Relaxed crystal structures

(NO2)VF6 (Cmmm), relaxed in r2SCAN+rVV10:
{"group": "Cmmm", "cell": {"a": 6.684, "b": 6.627, "c": 5.39}, "sites": [["V", "2a", 0, 0, 0], ["N", "2c", 0.5, 0, 0.5], ["O", "4j", 0, 0.3318, 0.5], ["F", "4i", 0, 0.267, 0], ["F", "8o", 0.1874, 0, 0.2362]]}

KVF6 (R-3), relaxed in r2SCAN+rVV10:
{"group": "R-3", "cell": {"a": 7.21, "c": 7.083}, "sites": [["V", "3a", 0, 0, 0], ["K", "3b", 0, 0, 0.5], ["F", "18f", 0.1602, 0.2242, 0.1473]]}

SrVF6 (R-3), relaxed in r2SCAN+rVV10:
{"group": "R-3", "cell": {"a": 7.036, "c": 6.821}, "sites": [["V", "3a", 0, 0, 0], ["Sr", "3b", 0, 0, 0.5], ["F", "18f", 0.1594, 0.2363, 0.1628]]}

NaVF6 (R-3), relaxed in r2SCAN+rVV10:
{"group": "R-3", "cell": {"a": 6.98, "c": 6.738}, "sites": [["V", "3a", 0, 0, 0], ["Na", "3b", 0, 0, 0.5], ["F", "18f", 0.1564, 0.2334, 0.1554]]}

NaVF6 (R-3), relaxed in r2SCAN:
{"group": "R-3", "cell": {"a": 7.067, "c": 6.835}, "sites": [["V", "3a", 0, 0, 0], ["Na", "3b", 0, 0, 0.5], ["F", "18f", 0.149, 0.2322, 0.1531]]}

LaVF6 (R-3), relaxed in r2SCAN+rVV10:
{"group": "R-3", "cell": {"a": 6.894, "c": 6.843}, "sites": [["V", "3a", 0, 0, 0], ["La", "3b", 0, 0, 0.5], ["F", "18f", 0.1752, 0.2396, 0.1805]]}

SrVOF5 (P1), relaxed in r2SCAN+rVV10:
{"group": "P1", "cell": {"a": 4.695, "b": 4.694, "c": 4.585, "alpha": 97.81, "beta": 98.21, "gamma": 97.96}, "sites": [["V", "1a", 0.042, 0.031, 0.99], ["Sr", "1a", 0.5362, 0.5389, 0.5042], ["O", "1a", 0.3101, 0.2354, 0.9085], ["F", "1a", 0.6928, 0.7616, 0.0649], ["F", "1a", 0.9346, 0.3153, 0.2428], ["F", "1a", 0.081, 0.6916, 0.7564], ["F", "1a", 0.2429, 0.9255, 0.3159], ["F", "1a", 0.7652, 0.0825, 0.6832]]}

HgVF6 (P-1), relaxed in r2SCAN+rVV10:
{"group": "P-1", "cell": {"a": 4.944, "b": 5.058, "c": 5.632, "alpha": 92.17, "beta": 115.84, "gamma": 118.03}, "sites": [["Hg", "1a", 0, 0, 0], ["V", "1g", 0, 0.5, 0.5], ["F", "2i", 0.1689, 0.4462, 0.2747], ["F", "2i", 0.1716, 0.2991, 0.7158], ["F", "2i", 0.4322, 0.8807, 0.7291]]}

Li2VF6 (P-31m), relaxed in r2SCAN+rVV10:
{"group": "P-31m", "cell": {"a": 4.795, "c": 4.39}, "sites": [["V", "1a", 0, 0, 0], ["Li", "2d", "1/3", "2/3", 0.5], ["F", "6k", 0.3134, 0, 0.2458]]}

AcVF6 (R-3), relaxed in r2SCAN+rVV10:
{"group": "R-3", "cell": {"a": 7.045, "c": 6.957}, "sites": [["V", "3a", 0, 0, 0], ["Ac", "3b", 0, 0, 0.5], ["F", "18f", 0.1711, 0.2376, 0.1758]]}
